Relaxed surfaces of InOBr (Pmmn)

Miller indices refer to the conventional cell with roughly a = 3.6 Å, b = 4.0 Å, c = 8.6 Å. A slab's termination, or an adsorbate's site, needn't be the most stable one. Unless it was free, the lattice is the bulk crystal's, which may come from another functional.

A (001) slab (4 Br, 4 In and 4 O atoms), relaxed in r2SCAN+rVV10:
12
Lattice="3.6325 0 0 0 4.0537 0 0 0 28.8811" pbc="T T F"
Br 2.724 3.04 7.17
In 0.908 3.04 9.122
O 0.908 1.013 9.785
O 2.724 3.04 10.441
In 2.724 1.013 11.104
Br 0.908 1.013 13.056
Br 2.724 3.04 15.825
In 0.908 3.04 17.777
O 0.908 1.013 18.44
O 2.724 3.04 19.096
In 2.724 1.013 19.76
Br 0.908 1.013 21.711

A (001) slab (6 Br, 6 In and 6 O atoms), relaxed in r2SCAN+rVV10 with the first 6 atoms held:
18
Lattice="3.6325 0 0 0 4.0537 0 0 0 37.5364" pbc="T T F"
Br 2.724 3.04 15.825
In 0.908 3.04 17.777
O 0.908 1.013 18.44
O 2.724 3.04 19.096
In 2.724 1.013 19.76
Br 0.908 1.013 21.711
Br 2.724 3.04 7.17
In 0.908 3.04 9.122
O 0.908 1.013 9.785
O 2.724 3.04 10.441
In 2.724 1.013 11.104
Br 0.908 1.013 13.056
Br 2.724 3.04 24.481
In 0.908 3.04 26.432
O 0.908 1.013 27.095
O 2.724 3.04 27.752
In 2.724 1.013 28.415
Br 0.908 1.013 30.366
